Relaxed surfaces of Au3Pd2Pt4 (Immm)

Miller indices refer to the conventional cell with roughly a = 2.8 Å, b = 3.9 Å, c = 26.0 Å. A slab's termination, or an adsorbate's site, needn't be the most stable one. Unless it was free, the lattice is the bulk crystal's, which may come from another functional.

A (001) slab (6 Au, 4 Pd and 8 Pt atoms), relaxed in r2SCAN:
18
Lattice="2.814 0 0 0 7.8763 0 0 0 27.1907" pbc="T T F"
Au 0 0.014 7.391
Au 1.407 2.108 8.602
Au 1.407 5.802 8.628
Pd 0 3.949 10.09
Pd 0 0.003 10.171
Pt 1.407 1.993 11.49
Pt 1.407 5.887 11.533
Pt 0 0.015 12.899
Pt 0 3.922 12.896
Pt 1.407 1.985 14.294
Pt 1.407 5.892 14.292
Pt 0 0.02 15.658
Pt 0 3.914 15.701
Pd 1.407 5.904 17.02
Pd 1.407 1.958 17.101
Au 0 0.105 18.563
Au 0 3.799 18.589
Au 1.407 5.893 19.799

A (001) slab with O added as an adsorbate (18 Au, 1 O, 12 Pd and 24 Pt atoms), relaxed in r2SCAN with the first 27 atoms held:
55
Lattice="2.814 7.8763 0 -8.442 0 0 0 0 27.1907" pbc="T T F"
Au -5.628 0.014 6.141
Au -2.814 0.014 6.141
Au 0 0.014 6.141
Au -7.035 2.108 7.352
Au -4.221 2.108 7.352
Au -1.407 2.108 7.352
Au -4.221 5.802 7.378
Au -1.407 5.802 7.378
Au 1.407 5.802 7.378
Pd -5.628 3.949 8.84
Pd -2.814 3.949 8.84
Pd 0 3.949 8.84
Pd -5.628 0.003 8.921
Pd -2.814 0.003 8.921
Pd 0 0.003 8.921
Pt -7.035 1.993 10.24
Pt -4.221 1.993 10.24
Pt -1.407 1.993 10.24
Pt -4.221 5.887 10.283
Pt -1.407 5.887 10.283
Pt 1.407 5.887 10.283
Pt -5.628 0.015 11.649
Pt -2.814 0.015 11.649
Pt 0 0.015 11.649
Pt -5.628 3.922 11.646
Pt -2.814 3.922 11.646
Pt 0 3.922 11.646
Pt -7.038 1.986 13.044
Pt -4.22 1.986 13.034
Pt -1.404 1.989 13.033
Pt -4.219 5.895 13.032
Pt -1.402 5.886 13.044
Pt 1.402 5.883 13.044
Pt -5.621 0.018 14.402
Pt -2.815 0.016 14.399
Pt -0.003 0.012 14.402
Pt -5.63 3.92 14.437
Pt -2.81 3.922 14.438
Pt 0.001 3.915 14.488
Pd -7.027 1.924 15.835
Pd -1.409 1.939 15.823
Pd -4.222 1.96 15.839
Pd -4.222 5.919 15.766
Pd -1.405 5.913 15.79
Pd 1.408 5.915 15.789
Au -5.62 0.104 17.312
Au -2.815 0.103 17.298
Au -0.004 0.115 17.318
Au -5.623 3.843 17.273
Au -2.82 3.847 17.274
Au 0.001 3.715 17.352
Au -4.221 5.938 18.556
Au -1.504 5.991 18.636
Au 1.506 5.996 18.63
O 0.004 4.694 19.289

A (001) slab with O added as an adsorbate (18 Au, 1 O, 12 Pd and 24 Pt atoms), relaxed in r2SCAN with the first 27 atoms held:
55
Lattice="2.814 7.8763 0 -8.442 0 0 0 0 27.1907" pbc="T T F"
Au -5.628 0.014 6.141
Au -2.814 0.014 6.141
Au 0 0.014 6.141
Au -7.035 2.108 7.352
Au -4.221 2.108 7.352
Au -1.407 2.108 7.352
Au -4.221 5.802 7.378
Au -1.407 5.802 7.378
Au 1.407 5.802 7.378
Pd -5.628 3.949 8.84
Pd -2.814 3.949 8.84
Pd 0 3.949 8.84
Pd -5.628 0.003 8.921
Pd -2.814 0.003 8.921
Pd 0 0.003 8.921
Pt -7.035 1.993 10.24
Pt -4.221 1.993 10.24
Pt -1.407 1.993 10.24
Pt -4.221 5.887 10.283
Pt -1.407 5.887 10.283
Pt 1.407 5.887 10.283
Pt -5.628 0.015 11.649
Pt -2.814 0.015 11.649
Pt 0 0.015 11.649
Pt -5.628 3.922 11.646
Pt -2.814 3.922 11.646
Pt 0 3.922 11.646
Pt -7.04 1.983 13.032
Pt -4.223 1.987 13.034
Pt -1.407 1.987 13.044
Pt -4.225 5.894 13.044
Pt -1.409 5.888 13.036
Pt 1.412 5.9 13.043
Pt -5.633 0.017 14.394
Pt -2.814 0.017 14.394
Pt -0.002 0.023 14.439
Pt -5.629 3.922 14.443
Pt -2.823 3.918 14.449
Pt 0.001 3.924 14.444
Pd -7.032 1.986 15.824
Pd -4.219 1.965 15.842
Pd -1.415 1.999 15.834
Pd -4.227 5.891 15.792
Pd -1.413 5.887 15.767
Pd 1.402 5.888 15.789
Au -5.625 0.067 17.246
Au -2.819 0.066 17.244
Au -0.003 0.175 17.31
Au -5.627 3.806 17.326
Au -2.822 3.804 17.343
Au 0.003 3.799 17.34
Au -4.122 5.804 18.642
Au 1.308 5.796 18.633
Au -1.407 5.859 18.557
O -5.633 7.103 19.277

A (001) slab with O2H added as an adsorbate (18 Au, 1 H, 2 O, 12 Pd and 24 Pt atoms), relaxed in r2SCAN with the first 27 atoms held:
57
Lattice="2.814 7.8763 0 -8.442 0 0 0 0 27.1907" pbc="T T F"
Au -5.628 0.014 6.141
Au -2.814 0.014 6.141
Au 0 0.014 6.141
Au -7.035 2.108 7.352
Au -4.221 2.108 7.352
Au -1.407 2.108 7.352
Au -4.221 5.802 7.378
Au -1.407 5.802 7.378
Au 1.407 5.802 7.378
Pd -5.628 3.949 8.84
Pd -2.814 3.949 8.84
Pd 0 3.949 8.84
Pd -5.628 0.003 8.921
Pd -2.814 0.003 8.921
Pd 0 0.003 8.921
Pt -7.035 1.993 10.24
Pt -4.221 1.993 10.24
Pt -1.407 1.993 10.24
Pt -4.221 5.887 10.283
Pt -1.407 5.887 10.283
Pt 1.407 5.887 10.283
Pt -5.628 0.015 11.649
Pt -2.814 0.015 11.649
Pt 0 0.015 11.649
Pt -5.628 3.922 11.646
Pt -2.814 3.922 11.646
Pt 0 3.922 11.646
Pt -7.035 1.985 13.035
Pt -4.221 1.985 13.035
Pt -1.409 1.985 13.037
Pt -4.219 5.889 13.033
Pt -1.404 5.887 13.064
Pt 1.407 5.887 13.053
Pt -5.621 0.007 14.402
Pt -2.816 0.004 14.404
Pt 0 0.012 14.398
Pt -5.63 3.92 14.444
Pt -2.81 3.923 14.448
Pt -0.001 3.923 14.452
Pd -7.028 1.959 15.835
Pd -4.217 1.969 15.834
Pd -1.4 1.963 15.833
Pd -4.224 5.901 15.766
Pd 1.408 5.897 15.811
Pd -1.415 5.892 15.856
Au -5.623 0.096 17.277
Au -2.808 0.103 17.269
Au 0.007 0.107 17.286
Au -5.623 3.804 17.318
Au -2.807 3.815 17.311
Au 0.007 3.804 17.313
Au -4.219 5.896 18.535
Au -1.41 5.904 18.606
Au 1.438 5.897 18.566
O -0.968 6.012 20.649
O 0.469 6.089 20.805
H 0.579 7.006 21.098

A (001) slab with O2H added as an adsorbate (18 Au, 1 H, 2 O, 12 Pd and 24 Pt atoms), relaxed in r2SCAN with the first 27 atoms held:
57
Lattice="2.814 7.8763 0 -8.442 0 0 0 0 27.1907" pbc="T T F"
Au -5.628 0.014 6.141
Au -2.814 0.014 6.141
Au 0 0.014 6.141
Au -7.035 2.108 7.352
Au -4.221 2.108 7.352
Au -1.407 2.108 7.352
Au -4.221 5.802 7.378
Au -1.407 5.802 7.378
Au 1.407 5.802 7.378
Pd -5.628 3.949 8.84
Pd -2.814 3.949 8.84
Pd 0 3.949 8.84
Pd -5.628 0.003 8.921
Pd -2.814 0.003 8.921
Pd 0 0.003 8.921
Pt -7.035 1.993 10.24
Pt -4.221 1.993 10.24
Pt -1.407 1.993 10.24
Pt -4.221 5.887 10.283
Pt -1.407 5.887 10.283
Pt 1.407 5.887 10.283
Pt -5.628 0.015 11.649
Pt -2.814 0.015 11.649
Pt 0 0.015 11.649
Pt -5.628 3.922 11.646
Pt -2.814 3.922 11.646
Pt 0 3.922 11.646
Pt -7.035 1.987 13.039
Pt -4.22 1.986 13.037
Pt -1.408 1.985 13.037
Pt -4.219 5.891 13.032
Pt -1.402 5.892 13.054
Pt 1.406 5.886 13.054
Pt -5.622 0.015 14.402
Pt -2.812 0.006 14.406
Pt -0.001 0.013 14.398
Pt -5.63 3.919 14.446
Pt -2.809 3.922 14.443
Pt 0.001 3.925 14.452
Pd -7.029 1.96 15.845
Pd -4.217 1.973 15.842
Pd -1.4 1.967 15.838
Pd -4.222 5.902 15.76
Pd -1.418 5.896 15.827
Pd 1.418 5.895 15.824
Au -5.619 0.093 17.28
Au -2.81 0.087 17.264
Au 0.002 0.092 17.276
Au -5.625 3.821 17.313
Au -2.805 3.826 17.308
Au 0.007 3.82 17.315
Au -4.213 5.902 18.531
Au -1.445 5.897 18.633
Au 1.464 5.9 18.627
O -0.004 6.069 20.314
H 0.131 4.216 20.763
O -0.043 5.014 21.285
